Relaxed structures: Fm-3m Cu(100) on P42/n Nb3Si(100)

8 cells of Cu(100) on 1 of Nb3Si(100), with [011] along [001]; the film is strained by +2.9% and +1.1% in the plane and −2.9% along its normal. The learned potential PET-MAD placed the film on the substrate, for up to three pairs of terminations. DFT then relaxed up to 6 Å on each side of the interface, with the rest of the substrate held and the rest of the film rigid, and the same atoms of each slab alone.

The interface (Cu56Nb36Si12), relaxed in r2SCAN+rVV10:
104
Lattice="5.1921 0 0 0 10.2065 0 0 0 40.32" pbc="T T F"
Nb 2.748 2.009 7.047
Si 3.833 9.774 7.391
Nb 0.084 3.524 7.567
Nb 2.812 7.163 7.874
Nb 1.284 9.966 8.094
Nb 2.775 4.218 8.644
Nb 0.111 6.196 8.711
Si 1.378 2.075 9.281
Nb 3.96 1.449 9.352
Nb 3.993 8.712 9.796
Si 1.442 8.094 9.891
Nb 0.163 4.125 10.462
Nb 2.756 5.949 10.592
Nb 1.213 0.168 11.04
Nb 2.66 2.913 11.531
Si 3.758 0.296 11.692
Nb 0.076 7.037 11.804
Nb 2.521 8.266 12.521
Si 4.048 4.817 12.603
Nb 5.117 2.181 12.761
Nb 1.42 4.937 13.212
Nb 5.02 9.342 13.712
Nb 2.424 0.99 13.837
Si 1.144 7.202 14.415
Nb 3.773 6.593 14.536
Nb 3.773 3.614 14.867
Si 1.144 3.005 14.988
Nb 2.424 9.217 15.566
Nb 5.02 0.865 15.691
Nb 1.42 5.269 16.191
Nb 5.122 8.009 16.626
Nb 2.526 1.86 16.833
Si 4.07 5.461 16.799
Nb 0.083 3.214 17.539
Si 3.728 9.818 17.733
Nb 2.654 7.301 17.963
Nb 1.178 9.874 18.419
Nb 2.784 4.264 18.715
Nb 0.198 6.172 18.964
Si 1.486 2.099 19.31
Nb 4.053 1.448 19.458
Nb 3.92 8.727 20.176
Si 1.38 8.118 20.446
Nb 0.235 4.003 20.61
Nb 2.894 5.92 20.808
Nb 1.177 0.479 21.218
Nb 2.87 3.056 21.303
Cu 0.243 6.556 21.788
Si 3.75 0.525 21.96
Cu 4.973 8.873 22.827
Cu 2.381 9.017 22.848
Cu 5.044 2.282 22.861
Cu 1.593 4.447 22.972
Cu 4.26 4.731 22.956
Cu 2.397 6.705 23.202
Cu 2.223 1.773 23.367
Cu 0.88 0.309 24.618
Cu 3.627 0.346 24.626
Cu 3.539 3.128 24.781
Cu 0.752 5.641 24.828
Cu 0.999 8.079 24.775
Cu 3.631 8.069 24.807
Cu 0.876 3.095 24.881
Cu 3.423 5.578 24.994
Cu 2.223 1.695 26.418
Cu 4.798 1.7 26.475
Cu 2.249 9.415 26.492
Cu 4.841 9.4 26.517
Cu 2.17 4.28 26.582
Cu 4.788 4.293 26.586
Cu 2.18 6.878 26.577
Cu 4.807 6.872 26.593
Cu 0.907 0.468 28.264
Cu 3.504 0.468 28.264
Cu 0.907 3.019 28.264
Cu 3.504 3.019 28.264
Cu 0.907 5.571 28.264
Cu 3.504 5.571 28.264
Cu 0.907 8.122 28.264
Cu 3.504 8.122 28.264
Cu 2.205 1.744 29.965
Cu 4.801 1.744 29.965
Cu 2.205 4.295 29.965
Cu 4.801 4.295 29.965
Cu 2.205 6.847 29.965
Cu 4.801 6.847 29.965
Cu 2.205 9.399 29.965
Cu 4.801 9.399 29.965
Cu 0.906 0.466 31.697
Cu 3.503 0.466 31.697
Cu 0.906 3.018 31.697
Cu 3.503 3.018 31.697
Cu 0.906 5.569 31.697
Cu 3.503 5.569 31.697
Cu 0.906 8.121 31.697
Cu 3.503 8.121 31.697
Cu 2.205 1.742 33.365
Cu 4.801 1.742 33.365
Cu 2.205 4.294 33.365
Cu 4.801 4.294 33.365
Cu 2.205 6.845 33.365
Cu 4.801 6.845 33.365
Cu 2.205 9.397 33.365
Cu 4.801 9.397 33.365

The strained slab of Fm-3m Cu(100) alone (Cu56), relaxed in r2SCAN+rVV10:
56
Lattice="5.1921 0 0 0 10.2065 0 0 0 24" pbc="T T F"
Cu 2.201 4.318 6.85
Cu 4.795 4.318 6.85
Cu 2.201 6.869 6.85
Cu 2.202 1.767 6.85
Cu 4.798 1.766 6.851
Cu 4.798 6.87 6.85
Cu 2.201 9.422 6.85
Cu 4.798 9.422 6.851
Cu 0.904 0.491 8.528
Cu 3.499 0.491 8.528
Cu 0.902 3.043 8.527
Cu 3.499 3.042 8.527
Cu 0.903 5.594 8.528
Cu 3.499 5.594 8.527
Cu 0.904 8.146 8.527
Cu 3.499 8.146 8.527
Cu 2.201 1.767 10.273
Cu 4.797 1.767 10.272
Cu 2.201 4.319 10.272
Cu 4.797 4.319 10.273
Cu 2.201 6.87 10.272
Cu 4.797 6.87 10.272
Cu 2.201 9.421 10.273
Cu 4.797 9.422 10.272
Cu 0.903 0.491 12
Cu 3.499 0.491 12
Cu 0.903 3.043 12
Cu 3.499 3.043 12
Cu 0.903 5.594 12
Cu 3.499 5.594 12
Cu 0.903 8.146 12
Cu 3.499 8.146 12
Cu 2.201 1.767 13.701
Cu 4.797 1.767 13.701
Cu 2.201 4.319 13.701
Cu 4.797 4.319 13.701
Cu 2.201 6.871 13.701
Cu 4.797 6.871 13.701
Cu 2.201 9.422 13.701
Cu 4.797 9.422 13.701
Cu 0.902 0.49 15.433
Cu 3.498 0.49 15.433
Cu 0.902 3.041 15.433
Cu 3.498 3.041 15.433
Cu 0.902 5.593 15.433
Cu 3.498 5.593 15.433
Cu 0.902 8.145 15.433
Cu 3.498 8.145 15.433
Cu 2.201 1.766 17.101
Cu 4.797 1.766 17.101
Cu 2.201 4.317 17.101
Cu 4.797 4.317 17.101
Cu 2.201 6.869 17.101
Cu 4.797 6.869 17.101
Cu 2.201 9.421 17.101
Cu 4.797 9.421 17.101

The interface (Cu56Nb36Si12), relaxed in r2SCAN+rVV10:
104
Lattice="5.1921 0 0 0 10.2065 0 0 0 40.32" pbc="T T F"
Nb 1.406 5.128 7.053
Si 4.009 5.225 7.312
Nb 2.695 2.365 7.769
Nb 0.075 7.729 7.782
Si 3.835 9.987 8.141
Nb 0.135 3.151 8.364
Nb 2.665 7.219 8.536
Nb 1.268 10.125 8.88
Nb 2.738 4.259 9.56
Nb 0.104 5.968 9.637
Si 1.486 2.072 10.216
Nb 4.041 1.455 10.253
Nb 3.932 8.748 10.545
Si 1.337 8.114 10.604
Nb 0.164 4.066 11.33
Nb 2.727 6.013 11.462
Nb 1.187 0.131 11.903
Nb 2.671 2.922 12.389
Si 3.74 0.287 12.548
Nb 0.075 7.043 12.63
Nb 2.521 8.266 13.372
Si 4.048 4.817 13.454
Nb 5.117 2.181 13.613
Nb 1.42 4.937 14.063
Nb 5.02 9.342 14.563
Nb 2.424 0.99 14.688
Si 1.144 7.202 15.266
Nb 3.773 6.593 15.387
Nb 3.773 3.614 15.718
Si 1.144 3.005 15.839
Nb 2.425 9.229 16.425
Nb 5.032 0.861 16.546
Nb 1.428 5.255 17.036
Nb 5.125 8.058 17.492
Si 4.061 5.386 17.633
Nb 2.522 1.933 17.739
Nb 0.092 3.098 18.516
Si 3.748 9.953 18.549
Nb 2.669 7.319 18.692
Nb 1.194 10.076 19.233
Nb 2.769 4.172 19.576
Nb 0.215 6.157 19.702
Nb 4.051 1.377 20.553
Si 1.485 2.032 20.58
Nb 3.908 8.767 20.799
Si 1.339 8.24 20.987
Nb 0.179 4.168 21.255
Nb 2.857 6.044 21.331
Cu 1.929 0.258 22.269
Cu 2.818 3.177 22.257
Cu 0.088 6.951 22.484
Cu 5.084 2.195 22.887
Cu 2.448 7.968 23.025
Cu 4.607 9.94 22.976
Cu 4.339 4.917 23.428
Cu 1.716 5.036 23.382
Cu 3.307 1.144 24.5
Cu 0.806 1.042 24.732
Cu 0.803 8.811 24.687
Cu 3.114 3.538 24.802
Cu 3.176 6.428 24.821
Cu 0.587 3.537 24.851
Cu 0.564 6.388 24.87
Cu 3.427 8.904 24.878
Cu 1.944 2.368 26.544
Cu 4.507 2.361 26.51
Cu 1.925 4.97 26.49
Cu 4.499 4.962 26.472
Cu 2.034 10.091 26.514
Cu 4.641 10.114 26.525
Cu 1.953 7.571 26.558
Cu 4.56 7.566 26.578
Cu 0.664 1.149 28.256
Cu 3.26 1.149 28.256
Cu 0.664 3.7 28.256
Cu 3.26 3.7 28.256
Cu 0.664 6.252 28.256
Cu 3.26 6.252 28.256
Cu 0.664 8.804 28.256
Cu 3.26 8.804 28.256
Cu 1.961 2.425 29.957
Cu 4.558 2.425 29.957
Cu 1.961 4.977 29.957
Cu 4.558 4.977 29.957
Cu 1.961 7.528 29.957
Cu 4.558 7.528 29.957
Cu 1.961 10.08 29.957
Cu 4.558 10.08 29.957
Cu 0.663 1.147 31.689
Cu 3.259 1.147 31.689
Cu 0.663 3.699 31.689
Cu 3.259 3.699 31.689
Cu 0.663 6.251 31.689
Cu 3.259 6.251 31.689
Cu 0.663 8.802 31.689
Cu 3.259 8.802 31.689
Cu 1.961 2.423 33.357
Cu 4.557 2.423 33.357
Cu 1.961 4.975 33.357
Cu 4.557 4.975 33.357
Cu 1.961 7.527 33.357
Cu 4.557 7.527 33.357
Cu 1.961 10.078 33.357
Cu 4.557 10.078 33.357

The interface (Cu56Nb36Si12), relaxed in r2SCAN+rVV10:
104
Lattice="5.1921 0 0 0 10.2065 0 0 0 40.32" pbc="T T F"
Nb 4.987 9.158 7.241
Nb 2.504 1.026 7.34
Si 1.371 7.131 7.591
Nb 4.007 6.682 7.789
Si 1.055 3.021 8.115
Nb 3.668 3.577 8.272
Nb 2.449 9.243 8.809
Nb 5.059 0.808 8.932
Nb 1.421 5.234 9.337
Nb 5.147 7.991 9.888
Si 4.058 5.416 10.008
Nb 2.522 1.947 10.106
Nb 0.066 3.165 10.834
Si 3.766 9.918 10.946
Nb 2.664 7.284 11.07
Nb 1.199 10.045 11.547
Nb 2.762 4.248 12.003
Nb 0.172 6.093 12.15
Si 1.452 2.099 12.728
Nb 4.016 1.49 12.848
Nb 4.016 8.717 13.18
Si 1.452 8.108 13.301
Nb 0.172 4.114 13.879
Nb 2.768 5.968 14.004
Nb 1.176 0.166 14.504
Nb 2.671 2.922 14.954
Si 3.74 0.287 15.113
Nb 0.075 7.043 15.195
Nb 2.521 8.266 15.937
Si 4.048 4.817 16.019
Nb 5.117 2.181 16.178
Nb 1.408 4.954 16.689
Nb 5.012 9.255 17.078
Nb 2.409 1.071 17.197
Si 1.229 7.178 18.006
Nb 3.824 6.524 18.059
Nb 3.755 3.674 18.265
Si 1.132 3.036 18.412
Nb 2.431 9.378 18.836
Nb 5.002 0.841 18.946
Nb 1.187 5.197 19.794
Nb 5.019 8.057 20.081
Nb 2.579 2.3 20.47
Si 3.73 5.098 20.534
Nb 2.471 7.55 20.711
Nb 0.032 2.764 20.854
Si 3.51 10.087 21.141
Nb 0.905 10.171 21.315
Cu 4.498 6.3 22.483
Cu 1.548 3.98 22.674
Cu 4.02 3.879 22.812
Cu 4.23 1.311 22.916
Cu 1.789 6.334 22.891
Cu 4.36 8.742 22.853
Cu 1.763 1.56 23
Cu 1.86 8.766 23.099
Cu 0.433 0.007 24.532
Cu 3.045 0.006 24.644
Cu 0.344 2.645 24.576
Cu 0.338 5.111 24.551
Cu 2.966 5.097 24.644
Cu 0.426 7.581 24.616
Cu 3.005 2.629 24.691
Cu 3.131 7.531 24.652
Cu 1.696 1.277 26.319
Cu 4.329 1.281 26.336
Cu 1.731 8.915 26.314
Cu 4.342 8.93 26.33
Cu 1.673 3.837 26.357
Cu 4.305 3.842 26.382
Cu 1.706 6.37 26.361
Cu 4.332 6.353 26.392
Cu 0.418 2.549 28.075
Cu 3.014 2.549 28.075
Cu 0.418 5.101 28.075
Cu 3.014 5.101 28.075
Cu 0.418 7.652 28.075
Cu 3.014 7.652 28.075
Cu 0.418 10.204 28.075
Cu 3.014 10.204 28.075
Cu 1.716 1.274 29.776
Cu 4.312 1.274 29.776
Cu 1.716 3.825 29.776
Cu 4.312 3.825 29.776
Cu 1.716 6.377 29.776
Cu 4.312 6.377 29.776
Cu 1.716 8.929 29.776
Cu 4.312 8.929 29.776
Cu 0.417 2.548 31.508
Cu 3.013 2.548 31.508
Cu 0.417 5.099 31.508
Cu 3.013 5.099 31.508
Cu 0.417 7.651 31.508
Cu 3.013 7.651 31.508
Cu 0.417 10.203 31.508
Cu 3.013 10.203 31.508
Cu 1.716 1.272 33.176
Cu 4.312 1.272 33.176
Cu 1.716 3.824 33.176
Cu 4.312 3.824 33.176
Cu 1.716 6.375 33.176
Cu 4.312 6.375 33.176
Cu 1.716 8.927 33.176
Cu 4.312 8.927 33.176
